Relaxed surfaces of TiSeO (I4/m)

Miller indices refer to the conventional cell with roughly a = 11.2 Å, c = 3.2 Å. A slab's termination, or an adsorbate's site, needn't be the most stable one. Unless it was free, the lattice is the bulk crystal's, which may come from another functional.

A (100) slab (8 O, 8 Se and 8 Ti atoms), relaxed in r2SCAN+rVV10:
24
Lattice="3.2303 0 0 0 10.9728 0 0 0 24.6272" pbc="T T F"
O 0 7.104 7.305
Ti 1.615 7.071 8.201
Se 1.615 2.121 8.327
O 1.615 5.04 8.39
Se 1.615 9.645 8.584
Ti 0 4.024 8.772
Se 0 7.011 10.319
Ti 0 9.453 10.532
O 0 0.593 10.741
Ti 1.615 1.597 10.97
Se 0 3.663 11.141
O 1.615 9.482 11.723
O 1.615 1.491 12.904
Se 0 7.31 13.486
Ti 1.615 9.376 13.658
O 0 10.379 13.887
Ti 0 1.519 14.095
Se 0 3.962 14.308
Ti 0 6.949 15.856
Se 1.615 1.328 16.043
O 1.615 5.933 16.237
Se 1.615 8.852 16.3
Ti 1.615 3.901 16.426
O 0 3.869 17.322

A (110) slab (8 O, 8 Se and 8 Ti atoms), relaxed in r2SCAN+rVV10:
24
Lattice="3.2303 0 0 1.6151 7.7589 0 0 0 29.6266" pbc="T T F"
Se 1.615 4.919 7.216
Ti 3.23 4.103 8.88
Se 3.23 0.287 9.348
O 1.615 3.104 9.528
O 3.23 5.393 10.232
Ti 1.615 1.685 10.78
Ti 1.615 6.156 11.099
O 3.23 2.382 11.673
O 1.615 4.614 12.38
Se 3.23 7.468 12.511
Ti 3.23 3.754 13.099
Se 1.615 2.365 14.514
Se 3.23 5.394 15.112
Ti 1.615 4.005 16.528
Se 1.615 0.291 17.116
O 3.23 3.145 17.246
O 1.615 5.376 17.954
Ti 3.23 1.603 18.527
Ti 3.23 6.074 18.847
O 1.615 2.366 19.394
O 3.23 4.655 20.099
Se 1.615 7.472 20.278
Ti 1.615 3.656 20.747
Se 3.23 2.84 22.411

A (130) slab (12 O, 12 Se and 12 Ti atoms), relaxed in r2SCAN+rVV10:
36
Lattice="3.2303 0 0 1.6151 17.3494 0 0 0 25.0995" pbc="T T F"
O 3.23 3.399 7.279
Se 1.615 6.223 7.693
Se 3.23 11.264 8.016
Ti 1.615 3.65 8.142
O 1.615 1.752 8.932
Ti 1.615 9.754 9.116
O 3.23 8.602 9.218
Ti 3.23 0.932 9.625
Ti 3.23 6.707 9.61
Se 3.23 16.327 9.839
Se 3.23 4.234 10.171
O 1.615 7.005 10.773
O 1.615 10.301 10.927
Se 3.23 13.077 11.213
Se 3.23 1.358 11.992
Ti 3.23 10.638 12.012
O 3.23 8.646 12.478
Ti 3.23 16.717 12.492
Ti 1.615 7.572 12.607
O 1.615 15.643 12.621
Se 3.23 5.582 13.108
Ti 1.615 13.651 13.088
Se 1.615 11.212 13.886
O 3.23 13.988 14.173
O 3.23 17.284 14.326
Se 3.23 2.706 14.929
Se 1.615 7.962 15.26
Ti 3.23 0.233 15.49
Ti 3.23 6.008 15.475
O 1.615 15.687 15.882
Ti 3.23 14.535 15.983
O 1.615 5.188 16.168
Ti 1.615 3.29 16.958
Se 1.615 13.026 17.083
Se 1.615 0.717 17.406
O 3.23 3.54 17.82

A (310) slab (12 O, 12 Se and 12 Ti atoms), relaxed in r2SCAN+rVV10:
36
Lattice="3.2303 0 0 1.6151 17.3494 0 0 0 25.9531" pbc="T T F"
Se 1.615 11.69 7.757
O 1.615 3.188 8.322
Se 1.615 15.463 8.552
O 3.23 0.897 8.904
Ti 3.23 2.888 9.163
Ti 3.23 17.297 9.409
Ti 3.23 11.634 9.614
O 3.23 13.373 10.336
Se 3.23 5.122 10.443
O 1.615 11.072 10.63
Ti 1.615 14.36 10.85
Se 1.615 2.081 11.153
Se 3.23 8.435 11.37
Se 3.23 16.172 11.654
Ti 1.615 4.4 12.294
Ti 1.615 10.18 12.311
O 1.615 13.482 12.642
O 3.23 11.168 12.88
O 1.615 6.181 13.073
O 3.23 3.867 13.311
Ti 3.23 7.169 13.642
Ti 3.23 12.95 13.66
Se 1.615 1.177 14.299
Se 1.615 8.915 14.583
Se 3.23 15.268 14.801
Ti 3.23 2.99 15.103
O 3.23 6.278 15.323
Se 1.615 12.227 15.51
O 1.615 3.977 15.617
Ti 1.615 5.715 16.339
Ti 1.615 0.053 16.544
Ti 1.615 14.461 16.79
O 1.615 16.452 17.05
Se 3.23 1.886 17.402
O 3.23 14.162 17.632
Se 3.23 5.66 18.197
